Relaxed structures: Ba3FeRuO8

In Ba3FeRuO8, every Ba atom was replaced by Ca or Sr. Each began in the structure of Ba3FeRuO8, and the atoms and the lattice relaxed within its symmetry.

Ca3FeRuO8 (R3m), spin-polarized, unstable to distortion according to a learned potential, relaxed in PBEsol (VASP):
{"group": "R3m", "cell": {"a": 5.445, "c": 19.344}, "sites": [["Ca", "3a", 0, 0, 0.2004], ["Ca", "3a", 0, 0, 0.8028], ["Ca", "3a", 0, 0, 0.9923], ["Fe", "3a", 0, 0, 0.5973], ["O", "3a", 0, 0, 0.3132], ["O", "3a", 0, 0, 0.6881], ["O", "9b", 0.0236, 0.5118, 0.7697], ["O", "9b", 0.1723, 0.3446, 0.5642], ["Ru", "3a", 0, 0, 0.4043]]}

Sr3FeRuO8 (R3m), spin-polarized, unstable to distortion according to a learned potential, relaxed in PBEsol (VASP) (doubtful):
{"group": "R3m", "cell": {"a": 5.532, "c": 20.46}, "sites": [["Fe", "3a", 0, 0, 0.4052], ["O", "3a", 0, 0, 0.3221], ["O", "3a", 0, 0, 0.6824], ["O", "9b", 0.1667, 0.3334, 0.1015], ["O", "9b", 0.175, 0.35, 0.5625], ["Ru", "3a", 0, 0, 0.5961], ["Sr", "3a", 0, 0, 0.0037], ["Sr", "3a", 0, 0, 0.2023], ["Sr", "3a", 0, 0, 0.7964]]}

Ca3FeRuO8 (R3m), held on the lattice of Ba3FeRuO8, spin-polarized, relaxed in r2SCAN (VASP):
{"group": "R3m", "cell": {"a": 5.763, "c": 21.867}, "sites": [["Ca", "3a", 0, 0, 0.0271], ["Ca", "3a", 0, 0, 0.2098], ["Ca", "3a", 0, 0, 0.7843], ["Fe", "3a", 0, 0, 0.3995], ["O", "3a", 0, 0, 0.3156], ["O", "3a", 0, 0, 0.6774], ["O", "9b", 0.0005, 0.5003, 0.766], ["O", "9b", 0.0031, 0.5016, 0.2309], ["Ru", "3a", 0, 0, 0.5956]]}

Ca3FeRuO8 (R3m), held on the lattice of Ba3FeRuO8, spin-polarized, relaxed in PBEsol (VASP):
{"group": "R3m", "cell": {"a": 5.685, "c": 21.625}, "sites": [["Ca", "3a", 0, 0, 0.213], ["Ca", "3a", 0, 0, 0.7901], ["Ca", "3a", 0, 0, 0.9735], ["Fe", "3a", 0, 0, 0.6002], ["O", "3a", 0, 0, 0.3212], ["O", "3a", 0, 0, 0.6841], ["O", "9b", 0.1667, 0.3334, 0.1042], ["O", "9b", 0.1672, 0.3343, 0.5671], ["Ru", "3a", 0, 0, 0.404]]}
